Relaxed structures from a DFT study of a vacancy of O in HfO2 (P21/c); on the O site with 4 Hf at a mean 2.20 Å

They can include metastable forms, forms that only their symmetry keeps from distorting, and reference structures, such as a clean host or a free molecule. Many lattices were held, and may come from another functional. Learned potentials proposed many of the starting structures, and made any amorphous part.

A supercell with the defect (48 Hf and 95 O atoms, charge -2), relaxed in HSE06:
143
Lattice="-4.2489 10.3633 -5.2169 4.2489 10.3633 5.2169 11.0918 -5.1816 -5.2374" pbc="T T T"
Hf 7.727 5.403 -8.95
O 6.164 6.509 -7.951
O 6.646 3.845 -7.736
O 6.649 9.017 -7.722
O 8.478 0.875 -7.046
O 3.372 6.061 -7.033
O 8.478 6.055 -7.048
O 8.47 11.227 -7.029
Hf 5.085 4.962 -6.756
Hf 5.088 10.142 -6.761
Hf 7.301 2.374 -6.323
Hf 2.189 7.557 -6.308
Hf 7.31 7.551 -6.314
O 9.033 -1.72 -6.044
O 3.909 3.465 -6.026
O 9.013 3.465 -6.036
O 3.908 8.645 -6.024
O 9.02 8.64 -6.032
O -1.214 8.675 -6.026
O 10.847 1.261 -5.353
O 10.854 6.446 -5.357
O 10.794 11.626 -5.354
O 10.883 -3.925 -5.333
O 5.739 1.259 -5.348
O 0.628 6.44 -5.341
O 5.738 6.438 -5.34
O 0.631 11.61 -5.34
O 5.728 11.608 -5.337
O 6.22 3.927 -5.118
O 1.11 9.099 -5.109
O 6.215 9.102 -5.106
O 8.05 1.716 -4.438
O 2.936 6.901 -4.423
O 8.048 6.897 -4.431
O -2.155 12.069 -4.424
O 2.936 12.066 -4.43
O 8.025 12.078 -4.399
Hf 9.78 -2.393 -4.169
Hf 9.771 2.806 -4.153
Hf -0.508 7.985 -4.168
Hf 9.77 7.992 -4.153
Hf 9.755 13.175 -4.179
Hf 4.643 2.81 -4.141
Hf 4.649 7.99 -4.138
Hf -0.459 13.171 -4.137
Hf 4.651 13.16 -4.136
Hf 6.88 0.213 -3.709
Hf 11.987 0.221 -3.706
Hf 1.752 5.404 -3.69
Hf 6.871 5.399 -3.701
Hf 12.006 5.412 -3.698
Hf 1.751 10.567 -3.696
Hf 6.862 10.577 -3.687
Hf 11.991 10.606 -3.735
Hf 6.877 15.755 -3.703
O 8.596 -0.88 -3.428
O 3.482 4.329 -3.413
O 8.58 4.3 -3.424
O -1.643 9.493 -3.405
O 3.475 9.488 -3.41
O 8.585 9.488 -3.42
O 3.482 14.65 -3.411
O 8.579 14.667 -3.393
O 5.324 1.341 -2.741
O 10.41 1.325 -2.743
O 0.191 6.518 -2.732
O 5.309 6.522 -2.732
O 10.389 6.516 -2.748
O 0.191 11.683 -2.73
O 5.304 11.699 -2.725
O 10.418 11.696 -2.738
O 5.32 16.882 -2.739
O 5.799 -1.337 -2.508
O 10.89 3.839 -2.514
O 0.675 3.856 -2.491
O 5.783 3.852 -2.5
O 0.667 9.03 -2.494
O 5.776 9.029 -2.484
O 10.902 9.019 -2.52
O 0.67 14.178 -2.502
O 5.788 14.214 -2.494
O 12.714 6.042 -1.854
O 2.544 0.904 -1.825
O 7.622 0.866 -1.824
O 7.615 6.05 -1.827
O 2.503 6.059 -1.805
O 2.501 11.239 -1.816
O 7.612 11.227 -1.802
O 2.51 16.436 -1.841
Hf 4.214 -0.225 -1.536
Hf -0.89 4.973 -1.53
Hf 4.219 4.965 -1.519
Hf 9.333 4.962 -1.542
Hf -0.895 10.144 -1.53
Hf 4.201 10.127 -1.502
Hf 9.344 10.141 -1.544
Hf -0.886 15.336 -1.525
Hf 4.191 15.344 -1.538
Hf 1.216 18.009 -1.192
Hf 1.321 2.349 -1.09
Hf 6.439 2.369 -1.091
Hf 11.557 2.379 -1.077
Hf 6.436 7.55 -1.076
Hf 11.583 7.524 -1.122
Hf 1.348 7.572 -1.065
Hf 1.329 12.739 -1.09
Hf 6.437 12.74 -1.082
O 3.038 3.475 -0.796
O 8.151 3.458 -0.813
O 8.162 8.643 -0.821
O 3.031 8.66 -0.798
O 3.044 13.829 -0.807
O 13.162 3.513 -0.737
O 4.907 6.415 -0.121
O 10.004 6.434 -0.138
O 4.871 11.612 -0.123
O 0.241 3.933 0.116
O 5.357 3.903 0.105
O 10.435 3.924 0.114
O 0.227 9.11 0.116
O 10.474 9.113 0.093
O 0.24 14.302 0.107
O 5.349 14.293 0.116
O 0.261 19.467 0.107
O 5.356 9.082 0.155
O 2.05 6.909 0.829
O 7.239 6.878 0.759
O 12.303 6.895 0.78
O 2.062 12.114 0.796
O 7.175 12.126 0.803
O 2.038 17.279 0.789
Hf 8.918 7.992 1.058
Hf 3.794 13.171 1.087
Hf 3.806 7.98 1.212
Hf 6.03 5.409 1.511
Hf 6.004 10.553 1.521
O 2.647 9.562 1.73
O 2.601 4.298 1.813
O 7.749 9.498 1.78
O 2.619 14.687 1.8
O 4.471 6.406 2.472
O 4.456 11.718 2.485
Hf 3.439 10.008 3.597
